Relaxed point defects in BaCa2O3 (P-3m1)

Each is one defect in a periodic cell, named by the atoms that it adds and removes. Nearby atoms may have rearranged, and its site needn't be the most stable one. Unless it was free, the lattice is the bulk crystal's, which may come from another functional.

Mg in place of one Ca atom (Ba9Ca17MgO27), loosely relaxed in r2SCAN:
54
Lattice="-10.6388 0 0 -5.3194 -9.2134 0 -5.3194 3.0711 8.8393" pbc="T T T"
Ba -15.958 -9.202 0.025
Ba -12.428 -9.205 0.013
Ba -8.843 -9.204 0.009
Ba -14.195 -6.142 0.022
Ba -7.072 -6.146 0.03
Ba -5.318 -3.101 0.009
O -10.636 -8.193 1.724
O -12.415 -5.123 1.727
O -8.859 -5.125 1.723
O -10.637 -2.042 1.727
O -7.089 -2.048 1.726
O -3.541 -2.048 1.724
O -14.279 -8.134 1.806
O -7 -8.14 1.807
O -5.31 -5.222 1.809
Mg -15.949 -7.172 3.058
Ca -12.439 -7.167 3.077
Ca -8.831 -7.164 3.079
Ca -14.194 -4.119 3.081
Ca -10.632 -4.098 3.066
Ca -7.076 -4.126 3.074
Ca -12.394 -0.999 3.08
Ca -8.88 -0.996 3.077
Ca -5.317 -1.026 3.071
O -17.657 -6.186 4.381
O -14.256 -6.185 4.376
O -10.64 -6.143 4.413
O -12.402 -3.074 4.414
O -8.864 -3.073 4.413
O -5.32 -3.08 4.41
O -7.094 0.001 4.412
O -3.538 0.003 4.411
O -10.637 0.078 4.38
Ca -15.954 -5.151 5.737
Ca -12.386 1.032 5.738
Ca -8.887 1.036 5.735
Ca -12.406 -5.117 5.76
Ca -8.868 -5.119 5.757
Ca -14.176 -2.056 5.751
Ca -10.634 -2.056 5.766
Ca -7.095 -2.054 5.758
Ca -5.316 1.028 5.756
O -17.741 -4.107 7.094
O -14.17 -4.103 7.097
O -10.637 -4.101 7.084
O -15.952 -1.026 7.093
O -12.399 -1.034 7.094
O -8.875 -1.028 7.094
O -14.182 2.06 7.095
O -7.093 2.058 7.094
O -10.638 2.047 7.16
Ba -15.957 -3.077 8.819
Ba -14.174 -0.002 8.821
Ba -7.095 -0.004 8.817

Mg in place of one Ca atom (Ba9Ca17MgO27, charge +2), loosely relaxed in r2SCAN:
54
Lattice="-10.6388 0 0 -5.3194 -9.2134 0 -5.3194 3.0711 8.8393" pbc="T T T"
Ba -8.849 -9.187 0.007
Ba -14.175 -6.19 0.01
Ba -10.627 0.001 0.05
O -10.755 -8.182 1.737
O -7.096 -8.072 1.735
O -12.459 -5.176 1.743
O -8.869 -5.108 1.731
O -10.604 -2.057 1.717
O -7.084 -2.048 1.709
O -3.528 -2.032 1.717
O -5.344 -5.284 1.816
O -14.842 -8.279 2.575
Mg -16.392 -6.962 2.933
Ca -8.929 -7.156 3.04
Ca -12.451 -1.046 2.987
Ca -14.175 -4.145 3.091
Ca -10.647 -4.111 3.053
Ca -7.078 -4.115 3.067
Ca -8.748 -1.22 3.091
Ca -5.315 -1.02 3.063
Ca -12.388 -7.114 3.169
O -10.303 0.457 3.827
O -17.674 -6.196 4.332
O -10.634 -6.15 4.427
O -8.861 -3.1 4.434
O -5.32 -3.082 4.4
O -12.346 -3.012 4.404
O -14.139 0.019 4.385
O -14.065 -6.041 4.538
O -7.084 -0.013 4.45
Ca -15.898 -5.109 5.721
Ca -8.854 -5.139 5.736
Ca -14.162 -2.038 5.72
Ca -8.794 1.147 5.704
Ca -12.378 -5.089 5.8
Ca -10.6 -2.213 5.835
Ca -7.049 -2.07 5.788
Ca -5.309 1.003 5.775
Ca -12.491 1.08 5.754
O -12.317 -0.969 6.967
O -17.742 -4.141 7.117
O -14.171 -4.069 7.11
O -10.604 -4.116 7.139
O -15.929 -1.024 7.084
O -10.642 2.009 7.082
O -14.165 2.062 7.094
O -8.878 -1.154 7.157
O -7.039 2.072 7.183
Ba -12.324 3.01 8.708
Ba -15.955 -3.074 8.829
Ba -12.434 -3.022 8.788
Ba -17.721 -0.025 8.821
Ba -14.166 -0.031 8.804
Ba -10.604 -0.048 8.831
